Relaxed point defects in Ti2Si (I4/mcm)

Each is one defect in a periodic cell, named by the atoms that it adds and removes. Nearby atoms may have rearranged, and its site needn't be the most stable one. Unless it was free, the lattice is the bulk crystal's, which may come from another functional.

Cu in place of one Ti atom (CuSi16Ti31, net moment 1.3 μB), relaxed in r2SCAN:
48
Lattice="0 0 9.8385 6.134 -6.134 -4.9193 6.134 6.134 4.9193" pbc="T T T"
Si 6.13 -6.125 -3.694
Ti 7.076 -4.016 -2.436
Si 3.068 -3.063 -1.23
Ti 5.186 -4.015 0
Ti 7.074 -2.127 0
Ti 4.018 -0.944 0
Ti 10.142 -0.942 0
Si 3.068 -3.063 1.23
Si 6.129 0.006 1.228
Ti 7.076 -4.016 2.436
Ti 5.185 -2.124 2.436
Ti 8.256 -0.945 2.436
Ti 2.111 -0.956 2.46
Ti 3.999 0.932 2.46
Ti 10.146 0.945 2.463
Ti 7.083 2.114 2.463
Si 6.13 -6.125 3.694
Si 3.076 -3.071 3.694
Si 9.18 -3.055 3.684
Si 0.004 0.001 3.689
Si 6.146 -0.021 3.684
Si 3.073 3.062 3.691
Ti 5.198 -4.003 4.919
Cu 7.167 -2.034 4.919
Ti 4.015 -0.948 4.919
Ti 10.158 -0.939 4.919
Ti 2.123 0.951 4.919
Ti 8.262 0.957 4.919
Ti 5.196 2.08 4.919
Ti 7.072 4.007 4.919
Si 3.076 -3.071 6.144
Si 0.004 0.001 6.149
Si 3.073 3.062 6.147
Si 9.18 -3.055 6.155
Si 6.146 -0.021 6.155
Ti 5.185 -2.124 7.403
Ti 2.111 -0.956 7.379
Ti 8.256 -0.945 7.402
Ti 3.999 0.932 7.379
Ti 10.146 0.945 7.376
Ti 7.083 2.114 7.376
Ti 5.181 4.016 7.382
Si 6.129 0.006 8.61
Ti 2.119 0.948 9.839
Ti 8.258 0.941 9.839
Ti 5.147 2.129 9.839
Ti 7.074 4.005 9.839
Ti 5.181 4.016 12.295

Cu in place of one Si atom (CuSi15Ti32), relaxed in r2SCAN:
48
Lattice="0 0 9.8385 6.134 -6.134 -4.9193 6.134 6.134 4.9193" pbc="T T T"
Ti 7.084 -3.992 -2.45
Si 3.073 -3.063 -1.228
Ti 5.197 -4.012 -0.008
Ti 7.082 -2.125 0.001
Ti 4.015 -0.94 0.001
Ti 10.133 -0.942 -0.007
Si 3.074 -3.066 1.232
Cu 0.004 0.002 1.232
Si 6.139 0.003 1.232
Ti 7.081 -4.012 2.47
Ti 5.196 -2.124 2.463
Ti 2.145 -0.941 2.47
Ti 8.263 -0.94 2.462
Ti 4.016 0.946 2.462
Ti 10.133 0.947 2.471
Ti 7.082 2.13 2.463
Si 0.005 0.003 3.639
Si 3.071 -3.065 3.691
Si 6.139 0.003 3.691
Si 3.073 3.069 3.691
Ti 5.195 -3.991 4.912
Ti 7.082 -2.121 4.921
Ti 4.012 -0.94 4.919
Ti 10.154 -0.939 4.911
Ti 2.124 0.945 4.912
Ti 8.267 0.946 4.92
Ti 5.196 2.127 4.921
Ti 7.084 3.997 4.912
Si 3.07 -3.062 6.151
Si 0.005 0.003 6.151
Si 6.139 0.003 6.151
Si 3.07 3.068 6.151
Ti 5.196 -2.121 7.381
Ti 2.124 -0.939 7.391
Ti 8.267 -0.94 7.382
Ti 4.012 0.946 7.382
Ti 10.155 0.945 7.391
Ti 7.082 2.127 7.382
Ti 5.195 3.997 7.39
Si 6.139 0.003 8.611
Si 3.071 3.071 8.61
Si 0.005 0.003 8.663
Ti 2.145 0.947 9.833
Ti 8.263 0.946 9.84
Ti 5.197 2.13 9.839
Ti 7.081 4.019 9.83
Si 3.074 3.072 11.07
Ti 5.197 4.018 12.31

W in place of one Ti atom (Si16Ti31W), relaxed in r2SCAN:
48
Lattice="0 0 9.8385 6.134 -6.134 -4.9193 6.134 6.134 4.9193" pbc="T T T"
Si 6.134 -6.13 -3.687
Ti 7.085 -4.005 -2.462
Si 3.073 -3.063 -1.227
Si 9.2 -3.063 -1.229
Ti 5.19 -4.014 0.002
Ti 7.079 -2.124 0.002
Ti 4.01 -0.941 0.002
Ti 10.147 -0.94 0.002
Si 3.073 -3.063 1.231
Si 9.2 -3.063 1.232
Si 6.14 -0.004 1.232
Ti 7.085 -4.005 2.466
Ti 5.198 -2.119 2.466
Ti 2.128 -0.941 2.461
Ti 8.254 -0.949 2.469
Ti 4.005 0.936 2.461
Ti 10.156 0.952 2.468
Ti 7.088 2.122 2.46
Si 6.134 -6.13 3.691
Si 3.074 -3.069 3.691
Si 9.203 -3.059 3.696
Si 0.006 0.004 3.692
Si 6.145 0 3.696
Ti 5.219 -3.984 4.921
W 7.116 -2.088 4.921
Ti 4.037 -0.961 4.921
Ti 10.146 -0.939 4.921
Ti 2.129 0.941 4.921
Ti 8.264 0.942 4.921
Ti 5.187 2.123 4.921
Ti 7.083 4.016 4.921
Si 9.203 -3.059 6.146
Si 6.145 0 6.146
Si 3.074 -3.069 6.151
Si 0.006 0.004 6.15
Ti 5.198 -2.119 7.377
Ti 2.128 -0.941 7.381
Ti 8.254 -0.949 7.374
Ti 4.005 0.935 7.381
Ti 10.155 0.952 7.375
Ti 7.088 2.122 7.382
Ti 5.191 4.019 7.38
Si 6.14 -0.004 8.61
Ti 8.263 0.944 9.84
Ti 2.109 0.968 9.84
Ti 5.193 2.118 9.841
Ti 7.085 4.014 9.84
Ti 5.191 4.019 12.301

W in place of one Si atom (Si15Ti32W), relaxed in r2SCAN:
48
Lattice="0 0 9.8385 6.134 -6.134 -4.9193 6.134 6.134 4.9193" pbc="T T T"
Ti 7.11 -4.027 -2.389
Si 3.082 -3.054 -1.228
Ti 10.17 -0.967 -0.065
Ti 5.195 -3.984 0.015
Ti 7.096 -2.112 0.007
Ti 4.02 -0.943 0.001
Si 3.061 -3.054 1.232
W 0.008 0.006 1.232
Si 6.139 0.003 1.232
Ti 7.084 -3.984 2.449
Ti 5.182 -2.112 2.457
Ti 2.109 -0.968 2.529
Ti 8.259 -0.943 2.462
Ti 4.019 0.949 2.462
Ti 10.169 0.973 2.529
Ti 7.096 2.117 2.457
Si 9.196 -3.053 3.691
Si 6.139 0.003 3.691
Si 3.083 3.06 3.691
Si 0.005 0.003 3.756
Ti 5.168 -4.028 4.853
Ti 7.085 -2.117 4.92
Ti 4.024 -0.954 4.926
Ti 10.126 -0.941 4.934
Ti 2.152 0.947 4.934
Ti 8.254 0.96 4.926
Ti 5.193 2.123 4.92
Ti 7.109 4.033 4.854
Si 3.083 -3.075 6.151
Si 0.005 0.003 6.151
Si 6.139 0.003 6.151
Si 3.083 3.081 6.151
Ti 5.193 -2.117 7.381
Ti 8.254 -0.954 7.376
Ti 2.152 -0.941 7.368
Ti 10.126 0.947 7.368
Ti 4.025 0.96 7.376
Ti 7.085 2.123 7.382
Ti 5.169 4.034 7.448
Si 0.005 0.003 8.546
Si 6.139 0.003 8.611
Si 9.196 3.059 8.611
Ti 8.259 0.949 9.84
Ti 2.11 0.973 9.772
Ti 5.182 2.117 9.845
Ti 7.083 3.99 9.853
Si 3.062 3.059 11.07
Ti 5.195 3.99 12.287

Sc in place of one Ti atom (ScSi16Ti31), relaxed in r2SCAN:
48
Lattice="0 0 9.8385 6.134 -6.134 -4.9193 6.134 6.134 4.9193" pbc="T T T"
Ti 7.085 -4.021 -2.431
Si 3.067 -3.066 -1.227
Ti 5.196 -4.007 0.002
Ti 7.084 -2.12 0.002
Ti 4.02 -0.941 0.002
Ti 10.155 -0.938 0.002
Si 3.067 -3.067 1.231
Si 0.012 0.004 1.232
Si 6.139 0.012 1.229
Ti 7.085 -4.021 2.435
Ti 5.182 -2.118 2.435
Ti 8.273 -0.931 2.442
Ti 2.126 -0.942 2.461
Ti 4.017 0.948 2.461
Ti 10.147 0.944 2.459
Ti 7.081 2.134 2.458
Si 3.073 -3.056 3.691
Si 0.002 -0.002 3.692
Si 6.126 0.03 3.675
Si 3.082 3.07 3.694
Ti 5.149 -4.054 4.921
Sc 7.047 -2.156 4.921
Ti 4 -0.924 4.921
Ti 10.156 -0.943 4.921
Ti 2.128 0.951 4.921
Ti 8.26 0.953 4.921
Ti 5.201 2.133 4.921
Ti 7.081 4.012 4.921
Si 3.082 3.07 6.148
Si 3.073 -3.056 6.152
Si 0.002 -0.002 6.15
Si 6.126 0.03 6.167
Ti 5.182 -2.118 7.407
Ti 2.126 -0.942 7.381
Ti 8.273 -0.93 7.399
Ti 4.017 0.948 7.381
Ti 10.147 0.944 7.384
Ti 7.08 2.135 7.384
Ti 5.204 4.012 7.377
Si 0.013 0.004 8.61
Si 6.14 0.012 8.614
Si 3.1 3.057 8.595
Ti 2.146 0.931 9.841
Ti 8.266 0.952 9.84
Ti 5.203 2.131 9.841
Ti 7.081 4.012 9.84
Si 3.099 3.057 11.086
Ti 5.204 4.011 12.304

Sc in place of one Si atom (ScSi15Ti32), relaxed in r2SCAN:
48
Lattice="0 0 9.8385 6.134 -6.134 -4.9193 6.134 6.134 4.9193" pbc="T T T"
Ti 7.112 -3.952 -2.377
Si 3.081 -3.053 -1.23
Ti 10.086 -0.978 -0.083
Ti 5.191 -3.996 0.003
Ti 7.09 -2.116 -0.004
Ti 4.01 -0.943 0.001
Si 3.07 -3.07 1.23
Sc 0 0 1.23
Si 6.134 0 1.23
Ti 7.077 -3.996 2.457
Ti 5.178 -2.116 2.463
Ti 2.182 -0.978 2.543
Ti 8.258 -0.943 2.458
Ti 4.01 0.943 2.458
Ti 10.086 0.978 2.543
Ti 7.09 2.116 2.463
Si 9.187 -3.053 3.689
Si 6.134 0 3.689
Si 3.081 3.053 3.689
Si 0 0 3.764
Ti 5.156 -3.952 4.836
Ti 7.112 3.952 4.836
Ti 7.077 -2.124 4.921
Ti 4.018 -0.956 4.916
Ti 10.13 -0.943 4.922
Ti 2.138 0.943 4.922
Ti 8.25 0.956 4.916
Ti 5.191 2.124 4.921
Si 3.064 -3.064 6.149
Si 0 0 6.149
Si 6.134 0 6.149
Si 3.064 3.064 6.149
Ti 5.191 -2.124 7.377
Ti 8.25 -0.956 7.382
Ti 2.138 -0.943 7.376
Ti 10.13 0.943 7.376
Ti 4.018 0.956 7.382
Ti 7.077 2.124 7.377
Ti 5.156 3.952 7.462
Si 0 0 8.534
Si 6.134 0 8.609
Si 9.187 3.053 8.609
Ti 8.258 0.943 9.84
Ti 2.182 0.978 9.756
Ti 5.178 2.116 9.835
Ti 7.077 3.996 9.841
Si 3.07 3.07 11.068
Ti 5.191 3.996 12.295

Pt in place of one Ti atom (PtSi16Ti31, net moment 1.1 μB), relaxed in r2SCAN:
48
Lattice="0 0 9.8385 6.134 -6.134 -4.9193 6.134 6.134 4.9193" pbc="T T T"
Si 6.133 -6.123 -3.692
Ti 7.083 -4.016 -2.43
Si 3.073 -3.058 -1.227
Ti 5.185 -4.019 0.002
Ti 7.077 -2.126 0.002
Ti 4.021 -0.942 0.002
Ti 10.145 -0.941 0.002
Si 3.073 -3.058 1.231
Si 6.137 0.003 1.23
Ti 7.083 -4.016 2.434
Ti 5.188 -2.12 2.434
Ti 8.261 -0.942 2.431
Ti 2.118 -0.951 2.462
Ti 3.995 0.926 2.461
Ti 10.156 0.952 2.473
Ti 7.095 2.114 2.466
Si 6.133 -6.123 3.696
Si 3.08 -3.071 3.696
Si 9.199 -3.053 3.688
Si 0.012 0.004 3.692
Si 6.15 -0.004 3.688
Si 3.072 3.068 3.693
Ti 5.224 -3.979 4.921
Pt 7.134 -2.07 4.921
Ti 4.03 -0.952 4.921
Ti 10.17 -0.931 4.921
Ti 2.127 0.952 4.921
Ti 8.272 0.966 4.921
Ti 5.193 2.088 4.921
Ti 7.079 4.015 4.921
Si 3.08 -3.071 6.146
Si 3.072 3.068 6.149
Si 9.199 -3.053 6.154
Si 0.012 0.004 6.15
Si 6.15 -0.004 6.154
Ti 5.188 -2.12 7.408
Ti 2.118 -0.951 7.381
Ti 8.261 -0.942 7.411
Ti 3.995 0.926 7.381
Ti 10.156 0.952 7.37
Ti 7.095 2.114 7.376
Ti 5.183 4.026 7.385
Si 6.137 0.003 8.613
Ti 8.263 0.941 9.84
Ti 2.117 0.961 9.84
Ti 5.157 2.124 9.84
Ti 7.084 4.009 9.84
Ti 5.183 4.026 12.296

Pt in place of one Si atom (PtSi15Ti32), relaxed in r2SCAN:
48
Lattice="0 0 9.8385 6.134 -6.134 -4.9193 6.134 6.134 4.9193" pbc="T T T"
Ti 7.081 -3.986 -2.412
Si 3.072 -3.062 -1.23
Ti 5.19 -4.008 -0.009
Ti 7.083 -2.122 0
Ti 4.017 -0.944 -0.003
Ti 10.12 -0.947 -0.047
Si 3.061 -3.061 1.23
Pt 0 0 1.23
Si 6.134 0 1.23
Ti 7.078 -4.008 2.469
Ti 5.185 -2.122 2.459
Ti 2.148 -0.947 2.507
Ti 8.251 -0.944 2.462
Ti 4.017 0.944 2.462
Ti 10.12 0.947 2.507
Ti 7.083 2.122 2.459
Si 9.196 -3.062 3.689
Si 0 0 3.696
Si 6.134 0 3.689
Si 3.072 3.062 3.689
Ti 5.187 -3.986 4.872
Ti 7.078 -2.117 4.917
Ti 4.012 -0.949 4.92
Ti 10.142 -0.944 4.91
Ti 2.126 0.944 4.91
Ti 8.256 0.949 4.92
Ti 5.19 2.117 4.917
Ti 7.081 3.986 4.872
Si 3.073 -3.073 6.149
Si 0 0 6.149
Si 6.134 0 6.149
Si 3.073 3.073 6.149
Ti 5.19 -2.117 7.381
Ti 2.126 -0.944 7.388
Ti 8.256 -0.949 7.379
Ti 4.012 0.949 7.379
Ti 10.142 0.944 7.388
Ti 7.078 2.117 7.381
Ti 5.187 3.986 7.426
Si 0 0 8.603
Si 6.134 0 8.609
Si 9.196 3.062 8.609
Ti 2.148 0.947 9.791
Ti 8.251 0.944 9.836
Ti 5.185 2.122 9.839
Ti 7.078 4.008 9.829
Si 3.061 3.061 11.068
Ti 5.19 4.008 12.307

Zn in place of one Ti atom (Si16Ti31Zn, net moment 0.7 μB), relaxed in r2SCAN:
48
Lattice="0 0 9.8385 6.134 -6.134 -4.9193 6.134 6.134 4.9193" pbc="T T T"
Si 6.136 -6.13 -3.694
Ti 7.079 -4.013 -2.451
Si 6.138 -6.127 -1.231
Si 3.074 -3.063 -1.231
Ti 5.192 -4.009 0
Ti 7.077 -2.124 0
Ti 4.024 -0.945 0
Ti 10.144 -0.943 0
Si 6.138 -6.127 1.231
Si 3.074 -3.063 1.231
Si 6.132 0.006 1.23
Ti 8.256 -0.945 2.448
Ti 7.079 -4.013 2.451
Ti 5.188 -2.122 2.451
Ti 2.112 -0.955 2.46
Ti 4.002 0.935 2.46
Ti 10.144 0.943 2.458
Ti 7.084 2.124 2.459
Si 6.136 -6.13 3.694
Si 3.071 -3.065 3.694
Si 6.13 0.018 3.672
Si 3.072 3.065 3.689
Ti 5.152 -4.049 4.919
Zn 7.074 -2.127 4.919
Ti 4.005 -0.937 4.919
Ti 10.16 -0.943 4.919
Ti 2.122 0.957 4.919
Ti 8.258 0.959 4.919
Ti 5.194 2.099 4.919
Ti 7.077 4.006 4.919
Si 3.071 -3.065 6.144
Si 3.072 3.065 6.149
Si 6.13 0.018 6.166
Ti 5.188 -2.122 7.387
Ti 2.112 -0.955 7.379
Ti 8.256 -0.945 7.39
Ti 4.002 0.935 7.379
Ti 10.144 0.943 7.38
Ti 7.084 2.124 7.379
Ti 5.191 4.017 7.378
Si 6.132 0.006 8.609
Si 3.085 3.063 8.592
Ti 2.13 0.938 9.839
Ti 8.258 0.943 9.839
Ti 5.165 2.127 9.839
Ti 7.073 4.01 9.839
Si 3.085 3.063 11.085
Ti 5.191 4.017 12.299

Zn in place of one Si atom (Si15Ti32Zn), relaxed in r2SCAN:
48
Lattice="0 0 9.8385 6.134 -6.134 -4.9193 6.134 6.134 4.9193" pbc="T T T"
Ti 7.085 -3.984 -2.438
Si 3.075 -3.062 -1.228
Ti 5.196 -4.009 -0.003
Ti 7.083 -2.123 0
Ti 4.015 -0.94 0.001
Ti 10.126 -0.942 -0.018
Si 3.071 -3.063 1.232
Zn 0.005 0.003 1.232
Si 6.139 0.003 1.232
Ti 7.083 -4.01 2.466
Ti 5.196 -2.124 2.463
Ti 2.152 -0.942 2.482
Ti 8.263 -0.94 2.463
Ti 4.016 0.946 2.463
Ti 10.126 0.948 2.481
Ti 7.083 2.129 2.463
Si 3.07 -3.067 3.691
Si 9.204 -3.061 3.691
Si 0.005 0.003 3.674
Si 6.139 0.003 3.691
Si 3.075 3.067 3.691
Ti 5.195 -3.983 4.901
Ti 7.082 -2.121 4.92
Ti 4.013 -0.941 4.92
Ti 10.152 -0.941 4.917
Ti 2.127 0.947 4.916
Ti 8.265 0.946 4.92
Ti 5.196 2.127 4.92
Ti 7.084 3.989 4.901
Si 3.073 -3.065 6.151
Si 0.005 0.003 6.151
Si 6.139 0.003 6.151
Si 3.073 3.071 6.151
Ti 5.196 -2.121 7.382
Ti 2.127 -0.941 7.386
Ti 8.265 -0.941 7.382
Ti 4.013 0.947 7.383
Ti 10.152 0.947 7.385
Ti 7.082 2.127 7.382
Ti 5.195 3.989 7.4
Si 0.005 0.003 8.628
Si 6.139 0.003 8.611
Ti 2.153 0.948 9.82
Ti 8.263 0.946 9.839
Ti 5.196 2.129 9.839
Ti 7.083 4.016 9.836
Si 3.072 3.069 11.07
Ti 5.195 4.016 12.304

Li in place of one Ti atom (LiSi16Ti31, net moment 1.7 μB), relaxed in r2SCAN:
48
Lattice="0 0 9.8385 6.134 -6.134 -4.9193 6.134 6.134 4.9193" pbc="T T T"
Si 6.141 -6.123 -3.69
Ti 7.088 -4.025 -2.418
Si 3.068 -3.062 -1.227
Ti 5.192 -4.011 0.002
Ti 7.083 -2.121 0.002
Ti 4.019 -0.938 0.002
Ti 10.153 -0.937 0.002
Si 3.068 -3.062 1.231
Si 6.134 0.014 1.228
Ti 7.088 -4.025 2.422
Ti 5.178 -2.115 2.422
Ti 8.27 -0.933 2.426
Ti 2.119 -0.95 2.461
Ti 4.011 0.942 2.462
Ti 10.15 0.947 2.463
Ti 7.082 2.125 2.461
Si 6.141 -6.123 3.693
Si 3.08 -3.062 3.693
Si 9.189 -3.056 3.682
Si 0.007 -0.002 3.692
Si 6.147 -0.014 3.682
Si 3.084 3.064 3.695
Ti 5.166 -4.037 4.921
Li 7.157 -2.047 4.921
Ti 4.013 -0.937 4.921
Ti 10.168 -0.942 4.921
Ti 2.131 0.95 4.921
Ti 8.262 0.964 4.921
Ti 5.204 2.094 4.921
Ti 7.075 4.008 4.921
Si 3.08 -3.062 6.149
Si 0.007 -0.002 6.15
Si 3.083 3.064 6.147
Si 9.189 -3.056 6.161
Si 6.147 -0.014 6.161
Ti 5.178 -2.115 7.42
Ti 2.119 -0.95 7.381
Ti 8.27 -0.933 7.417
Ti 4.011 0.942 7.381
Ti 10.15 0.947 7.379
Ti 7.082 2.125 7.381
Ti 5.194 4.012 7.38
Si 6.134 0.014 8.614
Ti 2.132 0.943 9.84
Ti 8.266 0.95 9.84
Ti 5.164 2.135 9.84
Ti 7.078 4.006 9.84
Ti 5.194 4.012 12.301

Li in place of one Si atom (LiSi15Ti32, net moment 1.4 μB), relaxed in r2SCAN:
48
Lattice="0 0 9.8385 6.134 -6.134 -4.9193 6.134 6.134 4.9193" pbc="T T T"
Ti 7.09 -3.979 -2.42
Si 3.073 -3.061 -1.23
Ti 5.193 -4.013 -0.01
Ti 7.081 -2.125 -0.004
Ti 10.113 -0.956 -0.04
Ti 4.004 -0.939 -0.001
Si 3.069 -3.069 1.23
Li 0 0 1.23
Si 6.134 0 1.23
Ti 7.075 -4.013 2.469
Ti 5.187 -2.125 2.464
Ti 2.155 -0.956 2.499
Ti 8.264 -0.939 2.461
Ti 4.004 0.939 2.461
Ti 10.113 0.956 2.499
Ti 7.081 2.125 2.464
Si 0 0 3.65
Si 9.195 -3.061 3.689
Si 6.134 0 3.689
Si 3.073 3.061 3.689
Ti 5.178 -3.979 4.88
Ti 7.073 -2.13 4.918
Ti 4.009 -0.947 4.915
Ti 10.147 -0.941 4.91
Ti 2.121 0.941 4.91
Ti 8.259 0.947 4.915
Ti 5.195 2.13 4.918
Ti 7.09 3.979 4.88
Si 3.065 -3.065 6.149
Si 0 0 6.149
Si 6.134 0 6.149
Si 3.065 3.065 6.149
Ti 5.195 -2.13 7.38
Ti 2.121 -0.941 7.389
Ti 8.259 -0.947 7.383
Ti 4.009 0.947 7.383
Ti 10.147 0.941 7.389
Ti 7.073 2.13 7.38
Ti 5.178 3.979 7.418
Si 0 0 8.648
Si 6.134 0 8.609
Si 9.195 3.061 8.609
Ti 8.264 0.939 9.837
Ti 2.155 0.956 9.799
Ti 5.187 2.125 9.835
Ti 7.075 4.013 9.829
Si 3.069 3.069 11.068
Ti 5.193 4.013 12.308
